Relaxed crystal structures

Ba2ZrS6 (P42/nmc), relaxed in r2SCAN+rVV10:
{"group": "P4_2/nmc", "origin": 1, "cell": {"a": 5.349, "c": 15.31}, "sites": [["Zr", "2a", 0, 0, 0], ["Ba", "4c", 0, 0, 0.3681], ["S", "4d", 0, 0.5, 0.972], ["S", "8g", 0, 0.1927, 0.1599]]}

BaLa2S6 (Pmn21), relaxed in r2SCAN+rVV10:
{"group": "Pmn2_1", "cell": {"a": 12.542, "b": 8.843, "c": 4.082}, "sites": [["Ba", "2a", 0, 0.2746, 0.5], ["La", "4b", 0.3374, 0.3071, 0.4658], ["S", "2a", 0, 0.6203, 0.4781], ["S", "4b", 0.3201, 0.6392, 0.4772], ["S", "2a", 0, 0.9685, 0.1208], ["S", "4b", 0.1391, 0.9644, 0.4053]]}
